Relaxed structures: P21/c LaTaO4(001) on Pnma YScO3(001)

1 cell of LaTaO4(001) on 1 of YScO3(001), with [010] along [100]; the film is strained by +3.6% and +2.8% in the plane and −1.7% along its normal. The learned potential PET-MAD placed the film on the substrate, for up to three pairs of terminations. DFT then relaxed up to 6 Å on each side of the interface, with the rest of the substrate held and the rest of the film rigid, and the same atoms of each slab alone.

The interface (10 La, 82 O, 14 Sc, 10 Ta and 14 Y atoms), relaxed in r2SCAN+rVV10:
130
Lattice="5.7148 0 0 0 7.8883 0 0 0 50.4" pbc="T T F"
O 2.092 0.181 6.841
O 2.09 3.762 6.837
O 0.326 5.915 7.106
Y 3.076 1.974 7.577
Sc 0.224 3.983 7.622
Y 2.609 5.918 7.609
Sc 0.224 7.848 7.627
O 5.346 1.972 7.873
O 4.062 4.486 8.694
O 4.067 7.343 8.696
O 1.082 4.363 9.384
O 1.086 7.458 9.384
O 2.532 1.971 9.652
Y 5.357 5.912 10.162
Sc 2.9 3.961 10.329
Sc 2.902 7.87 10.329
Y 0.382 1.973 10.439
O 3.196 5.916 11.03
O 4.611 0.572 11.369
O 4.612 3.376 11.368
O 1.756 0.532 12.001
O 1.756 3.413 12.001
O 0.326 5.916 12.324
Y 3.221 1.972 12.924
Sc 0 0 13.027
Sc 0 3.944 13.027
Y 2.494 5.916 13.129
O 5.389 1.972 13.729
O 3.959 4.476 14.052
O 3.959 7.357 14.052
O 1.102 4.476 14.71
O 1.102 7.357 14.71
O 2.531 1.972 15.033
Y 5.351 5.916 15.632
Sc 2.857 0 15.735
Sc 2.857 3.944 15.735
Y 0.364 1.972 15.837
O 3.183 5.916 16.437
O 4.613 0.532 16.76
O 4.613 3.413 16.76
O 1.756 0.532 17.418
O 1.756 3.413 17.418
O 0.326 5.916 17.741
Y 3.221 1.972 18.341
Sc 0 0 18.443
Sc 0 3.944 18.443
Y 2.494 5.916 18.546
O 5.389 1.972 19.145
O 3.959 4.476 19.469
O 3.959 7.357 19.469
O 1.152 4.487 20.086
O 1.129 7.357 20.127
O 2.561 1.95 20.493
Y 5.358 5.893 21.051
Y 0.384 2.008 21.215
Sc 2.879 3.955 21.162
Sc 2.864 7.848 21.173
O 4.763 3.606 21.949
O 3.198 5.909 21.923
O 4.71 0.432 22.075
O 1.726 3.347 22.798
O 1.846 0.414 22.989
O 0.414 5.95 23.204
Sc 5.683 0.055 23.738
Sc 5.679 3.991 23.72
Y 3.074 1.956 23.927
Y 2.544 5.86 24.088
O 5.307 2.005 24.277
O 3.757 4.162 24.561
O 4.114 7.307 24.859
O 0.847 4.467 25.671
O 2.915 1.435 26.177
La 4.528 3.179 26.506
O 2.262 6.605 26.57
Ta 4.042 7.667 26.792
O 5.515 0.948 26.894
O 5.059 6.122 27.425
Ta 1.21 5.241 27.453
O 2.69 3.992 27.789
La 1.569 1.759 28.31
O 0.11 3.791 28.309
O 3.474 0.286 28.648
O 1.592 5.924 29.323
La 3.984 4.81 29.732
O 5.636 1.698 30.013
O 2.945 2.467 30.286
Ta 4.046 0.809 30.519
O 5.004 6.96 30.671
O 2.224 0.027 31.154
Ta 1.162 6.272 31.241
O 5.649 4.633 31.443
O 2.613 5.09 31.756
La 1.06 2.566 32.003
O 4.601 1.25 32.364
O 0.72 6.63 33.134
La 4.263 5.308 33.496
O 2.713 2.793 33.742
O 5.388 3.243 34.054
Ta 4.16 1.607 34.254
O 3.098 7.85 34.343
O 0.237 0.826 34.914
Ta 1.303 7.073 34.997
O 2.529 5.432 35.2
O 5.566 5.892 35.513
La 1.405 3.369 35.761
O 3.577 2.046 36.122
O 1.747 7.429 36.892
La 3.916 6.113 37.252
O 5.465 3.593 37.499
O 2.789 4.043 37.809
Ta 4.018 2.407 38.01
O 5.083 0.764 38.1
O 2.171 1.649 38.638
Ta 1.165 7.858 38.679
O 5.694 6.222 38.933
O 2.645 6.798 39.28
La 1.029 4.069 39.52
O 4.53 2.864 39.876
O 0.576 0.426 40.583
La 4.243 6.818 41.08
O 2.723 4.554 41.226
O 5.489 4.838 41.555
O 2.944 1.747 41.965
Ta 4.116 3.29 41.953
Ta 1.2 0.751 42.289
O 0.186 2.393 42.586
O 2.494 7.129 42.576
La 1.474 5.154 43.124
O 0.018 7.411 43.065
O 3.58 3.988 43.577

The strained slab of P21/c LaTaO4(001) alone (10 La, 40 O and 10 Ta atoms), relaxed in r2SCAN+rVV10:
60
Lattice="5.7148 0 0 0 7.8883 0 0 0 32" pbc="T T F"
O 0.675 4.734 7.052
La 4.341 3.531 7.509
O 2.864 1.31 7.579
O 5.356 1.551 8.03
O 3.019 6.314 8.033
Ta 4.045 0.058 8.333
Ta 1.246 5.415 8.678
O 0.066 6.952 8.687
O 2.623 3.881 9.07
O 5.599 4.135 9.421
La 1.391 1.893 9.55
O 3.432 0.376 10.043
O 1.664 5.85 10.747
La 3.888 4.628 11.112
O 5.492 1.9 11.342
O 2.829 2.482 11.686
Ta 4.011 0.842 11.947
O 5.015 7.05 12.003
O 2.216 0.047 12.529
Ta 1.154 6.291 12.615
O 5.641 4.653 12.817
O 2.605 5.109 13.131
La 1.052 2.586 13.377
O 4.592 1.269 13.739
O 0.712 6.65 14.509
La 4.255 5.327 14.87
O 2.705 2.812 15.116
O 5.38 3.263 15.429
Ta 4.152 1.626 15.629
O 3.09 7.869 15.718
O 0.229 0.846 16.289
Ta 1.294 7.092 16.372
O 2.521 5.452 16.574
O 5.558 5.912 16.888
La 1.397 3.389 17.135
O 3.569 2.066 17.496
O 1.739 7.449 18.267
La 3.907 6.132 18.627
O 5.457 3.613 18.874
O 2.781 4.063 19.184
Ta 4.01 2.426 19.385
O 5.075 0.784 19.475
O 2.163 1.669 20.012
Ta 1.156 7.877 20.054
O 5.686 6.241 20.308
O 2.637 6.818 20.654
La 1.021 4.089 20.895
O 4.522 2.883 21.25
O 0.567 0.446 21.958
La 4.235 6.837 22.455
O 2.715 4.574 22.601
O 5.481 4.858 22.93
O 2.936 1.766 23.34
Ta 4.108 3.309 23.328
Ta 1.192 0.77 23.664
O 0.178 2.412 23.96
O 2.485 7.149 23.951
O 0.01 7.431 24.439
La 1.466 5.173 24.499
O 3.572 4.007 24.952
